Relaxed crystal structures

K3NiF6 (I4/mmm), relaxed in r2SCAN+U:
{"group": "I4/mmm", "cell": {"a": 6.01, "c": 8.885}, "sites": [["Ni", "2a", 0, 0, 0], ["K", "2b", 0, 0, 0.5], ["K", "4d", 0, 0.5, 0.25], ["F", "4e", 0, 0, 0.2236], ["F", "8h", 0.2129, 0.2129, 0]]}

K3NiF6 (R-3m), relaxed in r2SCAN+U:
{"group": "R-3m", "cell": {"a": 5.842, "c": 17.247}, "sites": [["K", "3a", 0, 0, 0], ["K", "6c", 0, 0, 0.2206], ["Ni", "3b", 0, 0, 0.5], ["F", "18h", 0.1546, 0.8454, 0.5627]]}

K5Ni2F12 (P4/m), relaxed in r2SCAN+U:
{"group": "P4/m", "cell": {"a": 5.728, "c": 8.925}, "sites": [["Ni", "1a", 0, 0, 0], ["Ni", "1d", 0.5, 0.5, 0.5], ["K", "1c", 0.5, 0.5, 0], ["K", "4i", 0, 0.5, 0.2918], ["F", "2g", 0, 0, 0.2], ["F", "4j", 0.2945, 0.095, 0], ["F", "2h", 0.5, 0.5, 0.2761], ["F", "4k", 0.2755, 0.276, 0.5]]}

K5Ni2F12 (R-3m), relaxed in r2SCAN+U:
{"group": "R-3m", "cell": {"a": 5.767, "c": 31.121}, "sites": [["K", "3a", 0, 0, 0], ["K", "6c", 0, 0, 0.1325], ["K", "6c", 0, 0, 0.3983], ["Ni", "6c", 0, 0, 0.2429], ["F", "18h", 0.1474, 0.8526, 0.2088], ["F", "18h", 0.1507, 0.8493, 0.7234]]}

K5Ni2F12 (R3m), relaxed in r2SCAN+U:
{"group": "R3m", "cell": {"a": 5.833, "c": 31.089}, "sites": [["Ni", "3a", 0, 0, 0], ["Ni", "3a", 0, 0, 0.5123], ["K", "3a", 0, 0, 0.7554], ["K", "3a", 0, 0, 0.3554], ["K", "3a", 0, 0, 0.6305], ["K", "3a", 0, 0, 0.1505], ["K", "3a", 0, 0, 0.8945], ["F", "9b", 0.8456, 0.1544, 0.0352], ["F", "9b", 0.1511, 0.8489, 0.964], ["F", "9b", 0.857, 0.143, 0.545], ["F", "9b", 0.1457, 0.8543, 0.4795]]}

K4Ni3F12 (P4/mmm), relaxed in r2SCAN+U:
{"group": "P4/mmm", "cell": {"a": 5.611, "c": 8.109}, "sites": [["Ni", "1a", 0, 0, 0], ["Ni", "1c", 0.5, 0.5, 0], ["Ni", "1b", 0, 0, 0.5], ["K", "4i", 0, 0.5, 0.2675], ["F", "4j", 0.2551, 0.2551, 0], ["F", "2g", 0, 0, 0.2438], ["F", "2h", 0.5, 0.5, 0.2178], ["F", "4k", 0.2263, 0.2263, 0.5]]}

K4Ni3F12 (I4/mmm), relaxed in r2SCAN+U:
{"group": "I4/mmm", "cell": {"a": 5.629, "c": 16.104}, "sites": [["Ni", "2a", 0, 0, 0], ["Ni", "4e", 0, 0, 0.2493], ["K", "8g", 0, 0.5, 0.1176], ["F", "4e", 0, 0, 0.1296], ["F", "4e", 0, 0, 0.3629], ["F", "8h", 0.2247, 0.2247, 0], ["F", "8f", 0.25, 0.25, 0.25]]}

K2Ni3F12 (R-3m), relaxed in r2SCAN+U:
{"group": "R-3m", "cell": {"a": 5.409, "c": 27.598}, "sites": [["K", "6c", 0, 0, 0.1274], ["Ni", "3a", 0, 0, 0], ["Ni", "6c", 0, 0, 0.2551], ["F", "18h", 0.1508, 0.8492, 0.2173], ["F", "18h", 0.1609, 0.8391, 0.7084]]}

K3NiF6 (P4/m), relaxed in r2SCAN+U:
{"group": "P4/m", "cell": {"a": 5.99, "c": 8.817}, "sites": [["Ni", "1a", 0, 0, 0], ["Ni", "1d", 0.5, 0.5, 0.5], ["K", "1c", 0.5, 0.5, 0], ["K", "1b", 0, 0, 0.5], ["K", "4i", 0, 0.5, 0.2588], ["F", "2g", 0, 0, 0.2227], ["F", "4j", 0.27, 0.1434, 0], ["F", "2h", 0.5, 0.5, 0.2951], ["F", "4k", 0.3542, 0.2179, 0.5]]}
